Relaxed structures from a DFT study of these cases, among others:
- the reaction Ca(acac)* + F* + Hacac(g) → Ca(acac)2* + HF(g) at a top Ca atom (originally bonded to 7 F) on CaF2(111)
- the reaction Ca(acac)2* → Ca vacancy + Ca(acac)2(g) at a top Ca atom (originally bonded to 7 F) on CaF2(111)
- the reaction Ca* + 2 F* → Ca vacancy + CaF2(g) at a top Ca atom (originally bonded to 7 F) on CaF2(111)
- the reaction Ca* + 2 F* + 2 Hacac(g) → Ca vacancy + Ca(acac)2(g) + 2 HF(g) at a top Ca atom (originally bonded to 7 F) on CaF2(111)
- the etch reaction CaF2(s) + 2 Hacac(g) → Ca(acac)2(g) + 2 HF(g) of bulk CaF2 (Fm-3m)
- the reaction Ca(acac)* + F* + Sn(acac)2(g) → Ca(acac)2* + SnF(acac)(g) at a top Ca atom (originally bonded to 7 F) on CaF2(111)
- the reaction Ca* + 2 F* + 2 Sn(acac)2(g) → Ca vacancy + Ca(acac)2(g) + 2 SnF(acac)(g) at a top Ca atom (originally bonded to 7 F) on CaF2(111)
- a top Ca atom (originally bonded to 7 F) carrying 1 acac (the surface has 1 F fewer) on CaF2(111)

They can include metastable forms and reference structures, such as a clean host or a free molecule. Learned potentials proposed many of the starting structures, and made any amorphous part.

A slab (C10Ca36F70H14O4), relaxed in r2SCAN+rVV10 with the first 24 atoms held:
134
Lattice="13.2681 0 0 6.634 11.4905 0 0 0 27.5" pbc="T T F"
F -0.001 0 6.001
F 6.634 0 6
F 3.317 1.915 6
F 9.951 1.915 6.001
F 6.633 3.83 6
F 13.267 3.83 6.002
F 3.317 5.744 6
F 9.951 5.745 6
F 6.634 7.66 6.001
F 13.268 7.66 6.001
F 9.951 9.575 6.001
F 16.585 9.576 6.001
Ca 2.211 -0.001 6.802
Ca 8.845 0 6.802
Ca 5.528 1.914 6.802
Ca 12.162 1.915 6.802
Ca 2.211 3.83 6.802
Ca 8.845 3.83 6.802
Ca 5.528 5.745 6.802
Ca 12.162 5.745 6.802
Ca 8.845 7.66 6.802
Ca 15.479 7.66 6.802
Ca 5.528 9.575 6.802
Ca 12.162 9.575 6.802
F 4.429 0.003 7.599
F 1.109 1.912 7.582
F 7.742 1.919 7.586
F 4.427 3.83 7.586
F 11.057 3.828 7.583
F 14.375 5.742 7.593
F 7.747 5.754 7.603
F 11.055 7.662 7.611
F 17.684 7.658 7.588
F 7.736 9.573 7.586
F 14.363 9.57 7.601
F 17.686 11.488 7.582
F 5.543 1.933 9.141
F 12.163 1.906 9.12
F 2.226 3.825 9.132
F 8.849 3.844 9.134
F 5.546 5.747 9.129
F 12.162 5.748 9.134
F 8.861 7.669 9.15
F 15.455 7.659 9.144
F 12.15 9.565 9.149
F 18.779 9.571 9.131
F 8.853 11.485 9.127
F 15.457 11.476 9.127
Ca 1.112 1.909 9.9
Ca 7.744 1.924 9.91
Ca 4.44 3.844 9.914
Ca 11.066 3.82 9.905
Ca 14.368 5.749 9.936
Ca 17.685 7.657 9.913
Ca 7.735 9.573 9.903
Ca 11.062 11.485 9.922
Ca 17.672 11.482 9.901
Ca 7.769 5.776 9.953
Ca 11.055 7.658 9.982
Ca 14.333 9.552 9.951
F 6.627 0.003 10.708
F 3.342 1.907 10.704
F 9.936 1.894 10.671
F 13.282 3.819 10.683
F 6.679 3.891 10.746
F 3.335 5.746 10.689
F 9.988 5.733 10.738
F 6.631 7.659 10.703
F 9.954 9.59 10.737
F 16.526 9.571 10.717
F 19.89 11.489 10.681
F 13.22 7.636 10.783
F 1.127 1.888 12.209
F 7.727 1.907 12.222
F 11.084 3.71 12.211
F 4.453 3.838 12.234
F 14.434 5.708 12.247
F 4.444 7.677 12.216
F 7.723 9.575 12.191
F 17.675 11.479 12.212
F 14.233 9.573 12.336
F 11.083 11.469 12.293
F 7.838 5.902 12.376
F 10.938 7.723 12.452
Ca 6.654 0.059 13.035
Ca 3.337 1.944 13.015
Ca 9.96 1.871 13.013
Ca 13.322 3.766 13.008
Ca 6.667 3.882 13.049
Ca 3.335 5.745 13.024
Ca 16.538 9.576 13.02
Ca 19.879 11.478 13.012
Ca 10.054 5.58 13.097
Ca 6.562 7.73 13.077
Ca 9.87 9.654 13.085
Ca 13.285 7.566 13.221
F 12.231 5.587 13.681
F 8.833 0.002 13.833
F 2.18 0.079 13.827
F 12.184 1.86 13.841
F 5.553 1.969 13.842
F 8.838 3.722 13.786
F 2.253 3.794 13.836
F 5.53 5.764 13.836
F 15.588 7.663 13.754
F 18.705 9.622 13.832
O 12.051 9.72 14.372
O 8.271 8.547 14.549
O 9.793 6.321 15.177
H 5.003 0.634 15.548
O 13.437 7.413 15.494
C 12.015 10.01 15.64
H 10.192 11.137 15.656
C 8.341 8.741 15.822
H 7.832 10.81 15.902
C 11.219 11.23 16.022
H 6.469 9.719 16.084
C 9.842 6.828 16.315
C 7.512 9.873 16.368
C 13.341 8.078 16.541
C 9.126 7.994 16.688
C 12.645 9.312 16.656
H 11.603 5.796 16.89
H 11.192 11.383 17.099
C 10.669 6.116 17.354
H 7.59 9.966 17.45
H 10.135 5.217 17.67
H 9.169 8.303 17.724
H 12.556 9.729 17.65
H 14.016 6.449 17.752
C 14.017 7.537 17.779
H 15.06 7.868 17.77
H 10.871 6.731 18.23
H 13.56 7.896 18.7

A slab (C10Ca36F70H14O4), relaxed in r2SCAN+rVV10 with the first 24 atoms held:
134
Lattice="13.2681 0 0 6.634 11.4905 0 0 0 27.5" pbc="T T F"
F -0.001 0 6.001
F 6.634 0 6
F 3.317 1.915 6
F 9.951 1.915 6.001
F 6.633 3.83 6
F 13.267 3.83 6.002
F 3.317 5.744 6
F 9.951 5.745 6
F 6.634 7.66 6.001
F 13.268 7.66 6.001
F 9.951 9.575 6.001
F 16.585 9.576 6.001
Ca 2.211 -0.001 6.802
Ca 8.845 0 6.802
Ca 5.528 1.914 6.802
Ca 12.162 1.915 6.802
Ca 2.211 3.83 6.802
Ca 8.845 3.83 6.802
Ca 5.528 5.745 6.802
Ca 12.162 5.745 6.802
Ca 8.845 7.66 6.802
Ca 15.479 7.66 6.802
Ca 5.528 9.575 6.802
Ca 12.162 9.575 6.802
F 11.052 0 7.586
F 1.116 1.903 7.601
F 7.74 1.92 7.583
F 4.422 3.83 7.593
F 11.057 3.835 7.594
F 7.737 5.745 7.589
F 14.369 5.746 7.593
F 11.062 7.652 7.596
F 17.688 7.663 7.579
F 7.743 9.576 7.595
F 14.374 9.578 7.587
F 11.049 11.489 7.604
F 8.834 0.018 9.135
F 5.524 1.903 9.132
F 12.173 1.92 9.125
F 8.852 3.833 9.13
F 15.474 3.829 9.132
F 5.514 5.751 9.136
F 8.85 7.66 9.132
F 15.474 7.661 9.125
F 5.535 9.578 9.128
F 12.152 9.584 9.135
F 12.169 5.735 9.151
F 8.856 11.466 9.157
Ca 11.059 0.011 9.903
Ca 1.141 1.89 9.933
Ca 7.736 1.928 9.907
Ca 4.414 3.817 9.932
Ca 11.059 3.841 9.929
Ca 7.742 5.74 9.918
Ca 14.362 5.749 9.927
Ca 11.062 7.651 9.93
Ca 17.678 7.666 9.893
Ca 7.76 9.571 9.939
Ca 14.366 9.587 9.905
Ca 11.034 11.484 9.976
F 6.605 0.014 10.727
F 13.252 0.005 10.7
F 3.328 1.924 10.73
F 9.982 1.937 10.707
F 6.623 3.822 10.683
F 13.298 3.772 10.714
F 9.939 5.747 10.729
F 16.55 5.744 10.714
F 6.625 7.669 10.691
F 13.278 7.695 10.7
F 16.587 9.593 10.675
F 9.978 9.52 10.776
F 11.045 0.005 12.239
F 7.799 1.951 12.213
F 7.713 5.704 12.222
F 17.64 7.68 12.21
F 14.411 9.589 12.222
F 1.18 1.775 12.336
F 4.442 3.851 12.267
F 11.09 3.896 12.281
F 14.245 5.786 12.26
F 11.14 7.556 12.265
F 7.747 9.637 12.263
F 10.937 11.475 12.355
Ca 6.664 0.049 13.016
Ca 9.955 1.946 13.032
Ca 13.306 3.725 12.99
Ca 6.643 3.848 13.029
Ca 16.566 5.766 13.016
Ca 6.562 7.653 12.976
Ca 16.563 9.595 13.013
Ca 19.855 11.451 13.023
Ca 9.924 5.782 13.126
Ca 13.29 7.729 13.066
Ca 3.386 1.958 13.204
Ca 10.022 9.431 13.165
F 15.438 3.925 13.699
F 8.663 7.613 13.672
F 8.86 0.028 13.835
F 5.656 1.926 13.776
F 12.156 1.88 13.838
F 5.498 5.782 13.825
F 18.74 9.563 13.83
F 12.294 9.674 13.783
F 8.86 3.846 13.875
F 15.472 7.674 13.852
O 12.26 5.461 14.297
O 8.772 11.288 14.382
O 10.845 7.776 14.933
O 3.347 2.182 15.483
H 6.913 9.708 15.529
H 14.302 4.252 15.624
C 12.568 5.523 15.551
H 8.486 8.939 15.633
C 8.557 11.084 15.646
H 12.767 3.429 15.903
C 11.462 7.702 16.02
C 7.894 9.779 16.009
C 13.326 4.348 16.111
C 12.269 6.593 16.385
H 11.427 9.783 16.466
C 2.926 1.705 16.552
C 2.244 0.465 16.676
C 11.315 8.837 16.999
H 7.766 9.669 17.084
H 13.479 4.426 17.185
H 12.664 6.566 17.391
H 10.303 8.822 17.413
H 2.99 3.549 17.622
H 1.968 0.156 17.675
C 3.194 2.495 17.813
H 12.029 8.786 17.819
H 4.256 2.415 18.056
H 2.612 2.15 18.667

A slab (C10Ca36F70H14O4), relaxed in r2SCAN+rVV10 with the first 24 atoms held:
134
Lattice="13.2681 0 0 6.634 11.4905 0 0 0 27.5" pbc="T T F"
F -0.001 0 6.001
F 6.634 0 6
F 3.317 1.915 6
F 9.951 1.915 6.001
F 6.633 3.83 6
F 13.267 3.83 6.002
F 3.317 5.744 6
F 9.951 5.745 6
F 6.634 7.66 6.001
F 13.268 7.66 6.001
F 9.951 9.575 6.001
F 16.585 9.576 6.001
Ca 2.211 -0.001 6.802
Ca 8.845 0 6.802
Ca 5.528 1.914 6.802
Ca 12.162 1.915 6.802
Ca 2.211 3.83 6.802
Ca 8.845 3.83 6.802
Ca 5.528 5.745 6.802
Ca 12.162 5.745 6.802
Ca 8.845 7.66 6.802
Ca 15.479 7.66 6.802
Ca 5.528 9.575 6.802
Ca 12.162 9.575 6.802
F 4.427 0.001 7.595
F 1.105 1.911 7.587
F 7.743 1.92 7.588
F 4.426 3.831 7.582
F 11.06 3.824 7.584
F 14.373 5.743 7.592
F 7.742 5.751 7.595
F 11.057 7.667 7.606
F 17.686 7.658 7.587
F 7.735 9.572 7.592
F 14.362 9.573 7.6
F 17.691 11.489 7.591
F 5.54 1.927 9.134
F 12.168 1.895 9.135
F 2.215 3.82 9.129
F 8.855 3.847 9.133
F 5.534 5.748 9.125
F 12.154 5.751 9.13
F 8.859 7.666 9.145
F 15.462 7.664 9.135
F 12.155 9.577 9.15
F 18.778 9.572 9.138
F 8.848 11.486 9.132
F 15.475 11.477 9.128
Ca 1.101 1.897 9.923
Ca 7.751 1.922 9.909
Ca 4.431 3.844 9.898
Ca 11.068 3.816 9.899
Ca 14.362 5.746 9.929
Ca 7.747 5.773 9.926
Ca 17.681 7.656 9.913
Ca 7.735 9.57 9.923
Ca 14.34 9.562 9.944
Ca 11.062 11.487 9.927
Ca 17.692 11.479 9.931
Ca 11.065 7.68 9.965
F 6.656 0.021 10.706
F 3.339 1.92 10.691
F 9.942 1.897 10.684
F 13.266 3.831 10.685
F 6.666 3.866 10.714
F 16.574 5.739 10.686
F 9.982 5.753 10.72
F 6.623 7.657 10.704
F 9.941 9.592 10.742
F 16.524 9.569 10.728
F 6.644 11.455 10.748
F 13.249 7.638 10.753
F 11.048 0.001 12.247
F 7.751 1.945 12.247
F 14.364 1.928 12.219
F 11.062 3.74 12.211
F 4.467 3.874 12.22
F 4.439 7.63 12.209
F 7.748 9.487 12.235
F 14.386 5.711 12.268
F 7.782 5.839 12.294
F 14.206 9.575 12.344
F 11.122 11.465 12.252
F 11.032 7.754 12.379
Ca 6.641 0.074 13.04
Ca 9.975 1.882 13.027
Ca 3.353 1.984 12.976
Ca 13.292 3.772 13.02
Ca 6.665 3.884 13.027
Ca 10.009 5.659 12.999
Ca 3.326 5.75 13.024
Ca 16.509 9.576 13.015
Ca 6.564 7.709 13.094
Ca 9.855 9.649 13.118
Ca 6.655 11.412 13.144
Ca 13.286 7.569 13.191
F 2.29 0.171 13.687
F 12.13 5.6 13.747
F 8.822 0.015 13.84
F 5.555 1.986 13.836
F 2.249 3.82 13.835
F 8.862 3.817 13.846
F 15.562 7.654 13.758
F 18.611 9.543 13.79
F 12.179 1.867 13.884
F 5.546 5.761 13.872
O 9.023 7.415 14.307
O 11.993 9.805 14.395
O 7.728 9.752 14.838
O 13.304 7.453 15.474
H 4.956 0.666 15.628
C 9.102 7.349 15.595
H 10.088 11.257 15.607
C 11.847 10.027 15.668
H 9.405 5.244 15.823
H 10.892 6.199 15.764
C 7.824 9.419 16.043
C 11.091 11.276 16.045
C 9.867 6.182 16.153
C 8.528 8.267 16.468
C 13.017 7.994 16.556
C 12.315 9.222 16.691
H 6.092 10.356 16.832
H 7.558 11.313 16.977
C 7.158 10.301 17.066
H 11.005 11.393 17.123
H 9.904 6.188 17.24
H 8.626 8.085 17.529
H 13.801 6.302 17.607
H 12.113 9.555 17.701
C 13.44 7.303 17.833
H 7.286 9.948 18.088
H 14.243 7.872 18.308
H 12.616 7.253 18.547

A slab (C10Ca36F70H14O4), relaxed in r2SCAN+rVV10 with the first 24 atoms held:
134
Lattice="13.2681 0 0 6.634 11.4905 0 0 0 27.5" pbc="T T F"
F -0.001 0 6.001
F 6.634 0 6
F 3.317 1.915 6
F 9.951 1.915 6.001
F 6.633 3.83 6
F 13.267 3.83 6.002
F 3.317 5.744 6
F 9.951 5.745 6
F 6.634 7.66 6.001
F 13.268 7.66 6.001
F 9.951 9.575 6.001
F 16.585 9.576 6.001
Ca 2.211 -0.001 6.802
Ca 8.845 0 6.802
Ca 5.528 1.914 6.802
Ca 12.162 1.915 6.802
Ca 2.211 3.83 6.802
Ca 8.845 3.83 6.802
Ca 5.528 5.745 6.802
Ca 12.162 5.745 6.802
Ca 8.845 7.66 6.802
Ca 15.479 7.66 6.802
Ca 5.528 9.575 6.802
Ca 12.162 9.575 6.802
F 4.427 0.001 7.595
F 1.105 1.91 7.588
F 7.744 1.92 7.588
F 4.426 3.831 7.582
F 11.06 3.823 7.584
F 14.373 5.743 7.592
F 7.742 5.752 7.594
F 11.057 7.667 7.606
F 17.687 7.658 7.587
F 7.735 9.572 7.593
F 14.362 9.573 7.6
F 17.691 11.489 7.591
F 5.54 1.927 9.134
F 12.168 1.895 9.135
F 2.214 3.819 9.13
F 8.855 3.849 9.133
F 5.534 5.748 9.126
F 12.154 5.751 9.13
F 8.859 7.667 9.145
F 15.462 7.663 9.136
F 18.779 9.572 9.138
F 8.849 11.485 9.133
F 15.475 11.477 9.129
F 12.154 9.577 9.15
Ca 1.101 1.896 9.925
Ca 7.752 1.923 9.908
Ca 4.431 3.844 9.899
Ca 11.068 3.817 9.9
Ca 14.362 5.746 9.931
Ca 7.747 5.773 9.926
Ca 17.681 7.656 9.914
Ca 7.735 9.57 9.922
Ca 14.34 9.56 9.944
Ca 11.062 11.487 9.926
Ca 17.693 11.479 9.931
Ca 11.066 7.679 9.964
F 6.657 0.021 10.706
F 3.34 1.918 10.693
F 9.942 1.898 10.683
F 13.266 3.829 10.686
F 6.667 3.866 10.713
F 16.574 5.739 10.686
F 9.982 5.754 10.721
F 6.624 7.658 10.704
F 9.943 9.593 10.744
F 16.525 9.569 10.727
F 6.644 11.454 10.749
F 13.248 7.639 10.752
F 11.048 0.003 12.247
F 7.752 1.946 12.246
F 14.364 1.924 12.221
F 11.06 3.741 12.211
F 4.467 3.874 12.22
F 4.438 7.627 12.208
F 7.751 9.487 12.238
F 14.386 5.711 12.268
F 7.781 5.837 12.292
F 14.204 9.576 12.344
F 11.125 11.462 12.255
F 11.03 7.754 12.383
Ca 6.646 0.077 13.035
Ca 9.975 1.884 13.027
Ca 3.353 1.984 12.978
Ca 13.291 3.772 13.021
Ca 6.665 3.885 13.028
Ca 3.325 5.75 13.024
Ca 10.006 5.659 13.001
Ca 16.509 9.575 13.015
Ca 6.565 7.707 13.096
Ca 9.859 9.651 13.11
Ca 6.655 11.41 13.147
Ca 13.284 7.569 13.2
F 2.294 0.168 13.691
F 12.128 5.599 13.744
F 8.823 0.016 13.839
F 5.556 1.986 13.835
F 2.25 3.819 13.833
F 8.861 3.816 13.847
F 15.562 7.655 13.758
F 18.609 9.541 13.782
F 12.179 1.87 13.884
F 5.545 5.76 13.873
O 9.001 7.42 14.307
O 11.997 9.789 14.4
O 7.708 9.764 14.85
O 13.303 7.447 15.479
H 4.981 0.662 15.63
C 9.109 7.368 15.594
H 10.108 11.263 15.603
H 10.904 6.22 15.737
C 11.858 10.021 15.67
H 9.418 5.266 15.837
C 11.109 11.275 16.044
C 9.887 6.207 16.147
C 7.843 9.445 16.055
C 8.558 8.296 16.47
C 13.031 7.994 16.563
C 12.335 9.224 16.698
H 6.143 10.4 16.894
H 7.618 11.351 16.974
C 7.217 10.341 17.09
H 11.02 11.392 17.122
H 9.948 6.226 17.233
H 8.687 8.126 17.53
H 12.141 9.568 17.705
H 13.186 6.238 17.762
C 13.478 7.288 17.821
H 14.57 7.311 17.861
H 7.38 10 18.11
H 13.081 7.735 18.73

A molecule (C10CaH14O4), relaxed in r2SCAN+rVV10:
29
C10CaH14O4
Ca -0.005 -0.004 -0.005
O 0.618 0.376 -2.101
C 1.635 0.008 -2.762
C 1.704 0.48 -4.19
C 2.678 -0.793 -2.264
C 2.763 -1.316 -0.963
C 3.953 -2.162 -0.598
O 1.905 -1.135 -0.046
H 0.824 0.117 -4.725
H 1.654 1.57 -4.206
H 2.603 0.149 -4.706
H 3.486 -1.028 -2.943
H 4.658 -2.282 -1.418
H 4.462 -1.71 0.255
H 3.603 -3.143 -0.272
O -1.979 -0.788 0.642
C -2.821 -0.367 1.491
C -4.068 -1.196 1.656
C -2.674 0.795 2.268
C -1.579 1.675 2.232
C -1.587 2.879 3.135
O -0.559 1.541 1.489
H -3.783 -2.217 1.915
H -4.587 -1.248 0.697
H -4.744 -0.803 2.412
H -3.475 1.033 2.953
H -2.485 2.949 3.745
H -1.489 3.78 2.526
H -0.709 2.841 3.784
